Relaxed surfaces of Cu2HgSnSe2S2 (C2)

Miller indices refer to the conventional cell with roughly a = 12.7 Å, b = 5.8 Å, c = 5.8 Å, beta = 116.7°. A slab's termination, or an adsorbate's site, needn't be the most stable one. Unless it was free, the lattice is the bulk crystal's, which may come from another functional.

A (100) slab (6 Cu, 3 Hg, 6 S, 6 Se and 3 Sn atoms), relaxed in r2SCAN:
24
Lattice="5.7163 0 0 0 5.7303 0 0 0 31.0995" pbc="T T F"
Cu 0.081 0.057 8.279
Se 4.292 1.72 8.264
S 1.49 4.209 8.415
Hg 2.872 0.132 9.894
Sn 0.053 2.981 9.963
S 1.378 1.583 11.494
Se 4.321 4.362 11.576
Cu 5.696 0.289 12.744
Cu 2.824 2.815 12.75
Se 1.473 4.482 13.936
S 4.231 1.515 13.989
Sn 2.909 0.142 15.55
Hg 5.664 3.007 15.55
S 4.231 4.499 17.11
Se 1.473 1.532 17.164
Cu 2.824 3.199 18.349
Cu 5.696 5.726 18.355
Se 4.321 1.653 19.523
S 1.378 4.431 19.606
Sn 0.053 3.033 21.137
Hg 2.872 0.152 21.206
S 1.49 1.806 22.685
Cu 0.081 0.227 22.821
Se 4.292 4.294 22.836

A (100) slab (6 Cu, 3 Hg, 6 S, 6 Se and 3 Sn atoms), relaxed in r2SCAN with the first 8 atoms held:
24
Lattice="5.7163 0 0 0 5.7303 0 0 0 29.5383" pbc="T T F"
Sn 2.923 0.047 12.745
Hg 5.688 2.912 12.745
S 4.249 4.407 14.302
Se 1.493 1.441 14.365
Cu 2.852 3.103 15.55
Cu 5.71 5.634 15.546
Se 4.351 1.566 16.731
S 1.391 4.331 16.793
Sn 0.142 2.867 6.987
Hg 1.989 4.942 7.448
S 1.405 1.531 8.742
Se 4.402 4.266 8.726
Cu 5.711 0.187 9.932
Cu 2.912 2.743 9.905
Se 1.494 4.366 11.125
S 4.265 1.422 11.209
Sn 0.062 2.96 18.316
Hg 2.818 0.13 18.429
S 1.323 1.668 19.93
Se 4.409 4.31 19.965
Cu 5.703 0.256 21.268
Cu 2.85 2.902 21.255
S 3.686 0.967 22.163
Se 2.075 5.084 22.261

A (001) slab (12 Cu, 6 Hg, 12 S, 12 Se and 6 Sn atoms), relaxed in r2SCAN with the first 22 atoms held:
48
Lattice="6.894 0 0 2.1541 10.4038 0 0 0 29.6393" pbc="T T F"
Se 6.752 1.436 11.673
Se 4.382 6.638 11.673
Hg 1.145 3.694 12.26
Hg 5.669 8.896 12.26
Se 3.694 3.184 12.847
Se 8.218 8.386 12.847
Cu 0.137 0.069 13.69
Cu 4.661 5.271 13.69
S 6.788 4.705 14.294
S 4.418 9.907 14.294
Sn 3.54 1.542 14.82
Sn 8.064 6.744 14.82
S 5.916 1.167 15.345
S 3.546 6.369 15.345
Cu 6.884 3.143 15.949
Cu 4.514 8.345 15.949
Se 2.2 2.503 16.792
Se 6.724 7.705 16.792
Hg 3.488 4.761 17.38
Hg 8.012 9.963 17.38
Se 6.036 4.251 17.967
Se 3.666 9.453 17.967
Se 5.971 7.082 7.647
Se 1.217 2.244 7.659
Hg 3.731 7.923 8.155
Cu 6.575 8.968 8.947
S 4.56 3.526 9.009
Cu 2.38 3.784 9.032
S 1.936 9.011 9.225
Sn 1.173 0.757 9.591
Sn 5.752 5.46 9.771
S 3.509 0.118 10.232
S 1.284 5.329 10.225
Cu 4.564 2.109 10.758
Cu 2.201 7.337 10.819
Cu 6.971 6.35 18.841
Cu 2.378 1.16 18.865
S 4.554 0.588 19.36
S 2.234 5.794 19.422
Sn 5.997 2.509 19.895
Sn 3.354 7.958 20.03
S 5.873 7.65 20.426
S 1.349 2.093 20.635
Cu 2.596 3.918 20.567
Cu 7.359 9.351 20.689
Hg 5.466 5.59 21.504
Se 4.538 3.361 21.923
Se 2.262 8.839 22.052

A (111) slab (8 Cu, 4 Hg, 8 S, 8 Se and 4 Sn atoms), relaxed in r2SCAN with the first 16 atoms held:
32
Lattice="6.894 0 0 -0.0278 8.094 0 0 0 25.2089" pbc="T T F"
Cu 4.506 4.116 10.43
Hg 1.009 1.958 10.515
Sn 0.956 6.071 10.568
Cu 4.359 7.926 10.625
S 5.474 6.029 11.212
Se 5.354 1.982 11.292
Se 2.296 4.079 11.488
S 2.233 7.983 11.451
Cu 2.164 0.051 13.721
Hg 5.533 5.987 13.805
Sn 5.508 2.006 13.859
Cu 2.017 3.861 13.915
S 3.132 1.964 14.503
Se 2.984 6.011 14.582
S 6.785 3.918 14.741
Se 6.848 0.014 14.779
Sn 3.37 2.089 6.672
Hg 3.583 6.02 7.83
Cu 0.042 0.14 7.871
S 1.113 2.051 7.892
Cu 6.774 3.873 7.885
Se 0.882 6.042 7.948
Se 4.611 0.226 8.193
S 4.592 3.82 8.162
Cu 6.673 4.046 17.066
Sn 3.073 6.043 17.179
Cu 6.545 7.93 17.226
Hg 2.983 1.956 17.364
S 0.711 5.998 17.793
Se 0.488 1.954 17.936
S 4.348 7.964 17.9
Se 4.427 4.067 18.052

A (110) slab (12 Cu, 6 Hg, 12 S, 12 Se and 6 Sn atoms), relaxed in r2SCAN with the first 22 atoms held:
48
Lattice="6.894 0 0 -2.2096 10.4595 0 0 0 29.5575" pbc="T T F"
S 0.051 4.619 11.658
S 2.393 9.848 11.658
Hg 3.351 1.587 12.232
Hg -1.201 6.817 12.232
Se 0.802 1.116 12.852
Se 3.145 6.346 12.852
Cu -0.046 3.317 13.525
Cu 2.296 8.547 13.525
Se 4.638 2.622 14.323
Se 0.086 7.852 14.323
Sn 3.298 4.75 14.862
Sn -1.253 9.979 14.862
S 0.922 4.312 15.336
S 3.264 9.542 15.336
Cu 4.359 0.926 16.073
Cu -0.193 6.156 16.073
S 2.233 0.45 16.75
S 4.575 5.68 16.75
Hg 0.981 2.648 17.325
Hg 3.323 7.878 17.325
Se 5.326 2.178 17.944
Se 0.775 7.407 17.944
Se 5.676 5.395 7.69
Se 0.85 10.245 7.653
Hg 5.314 0.636 8.111
Cu 2.676 1.713 8.933
Se 2.287 6.65 8.989
Cu 4.591 6.973 9.054
Se 0.266 1.741 9.282
Sn 5.71 3.945 9.655
Sn 1.099 8.694 9.843
S 3.373 3.297 10.278
S -1.33 8.533 10.279
Cu 2.145 5.186 10.889
Cu 4.48 10.41 10.969
Cu -0.047 9.622 18.65
Cu 4.6 4.415 18.652
Se 2.322 3.684 19.37
Se 4.609 8.931 19.443
Sn 0.782 5.677 19.881
Sn 5.642 0.741 20.044
S 3.132 0.351 20.406
S 5.443 5.198 20.595
Cu 4.089 6.937 20.644
Cu 1.57 1.945 20.767
Hg 1.351 8.726 21.407
S 2.174 6.563 21.787
S -0.22 1.586 21.958
